Relaxed crystal structures

InI3 (P21/c), relaxed in r2SCAN+rVV10:
{"group": "P2_1/c", "cell": {"a": 9.788, "b": 6.065, "c": 12.147, "beta": 107.73}, "sites": [["In", "4e", 0.2085, -0.0017, 0.0512], ["I", "4e", -0.0006, 0.7411, 0.3761], ["I", "4e", 0.3372, 0.7207, 0.222], ["I", "4e", 0.3412, 0.2269, 0.4454]]}

PtIn2I6 (Fm-3m), relaxed in r2SCAN+rVV10:
{"group": "Fm-3m", "cell": {"a": 10.935}, "sites": [["Pt", "4a", 0, 0, 0], ["In", "8c", 0.25, 0.25, 0.25], ["I", "24e", 0.244, 0, 0]]}

PtIn2I6 (R-3), relaxed in r2SCAN+rVV10:
{"group": "R-3", "cell": {"a": 7.838, "c": 18.309}, "sites": [["Pt", "3a", 0, 0, 0], ["In", "6c", 0, 0, 0.243], ["I", "18f", 0.2152, 0.3177, 0.0838]]}

InI2F (P63/mmc), relaxed in r2SCAN+rVV10:
{"group": "P6_3/mmc", "cell": {"a": 4.126, "c": 16.788}, "sites": [["In", "2c", "1/3", "2/3", 0.25], ["F", "2b", 0, 0, 0.25], ["I", "4f", "1/3", "2/3", 0.0936]]}

InI2F (Cmcm), relaxed in r2SCAN+rVV10:
{"group": "Cmcm", "cell": {"a": 16.61, "b": 8.411, "c": 4.365}, "sites": [["In", "4c", 0, 0.1718, 0.25], ["F", "4c", 0, -0.0855, 0.25], ["I", "8g", 0.1499, 0.2719, 0.25]]}

CuInI4 (P-43m), relaxed in r2SCAN+rVV10:
{"group": "P-43m", "cell": {"a": 6.164}, "sites": [["In", "1a", 0, 0, 0], ["Cu", "1b", 0.5, 0.5, 0.5], ["I", "4e", 0.2589, 0.2589, 0.2589]]}

InI2F (I4/m), relaxed in r2SCAN+rVV10:
{"group": "I4/m", "cell": {"a": 9.434, "c": 15.804}, "sites": [["In", "8h", 0.2776, 0.1442, 0], ["F", "8h", 0.0672, 0.2112, 0], ["I", "16i", 0.3805, 0.1916, 0.1521]]}

InI2Cl (I4/mmm), relaxed in r2SCAN+rVV10:
{"group": "I4/mmm", "cell": {"a": 4.144, "c": 16.096}, "sites": [["In", "2a", 0, 0, 0], ["Cl", "2b", 0, 0, 0.5], ["I", "4e", 0, 0, 0.1638]]}

InI2Br (I4/mmm), relaxed in r2SCAN+rVV10:
{"group": "I4/mmm", "cell": {"a": 4.291, "c": 15.997}, "sites": [["In", "2a", 0, 0, 0], ["Br", "2b", 0, 0, 0.5], ["I", "4e", 0, 0, 0.1655]]}

InI2Cl (Cmcm), relaxed in r2SCAN+rVV10:
{"group": "Cmcm", "cell": {"a": 15.703, "b": 7.873, "c": 5.664}, "sites": [["In", "4c", 0, 0.1847, 0.25], ["Cl", "4c", 0, -0.133, 0.25], ["I", "8g", 0.1586, 0.2937, 0.25]]}
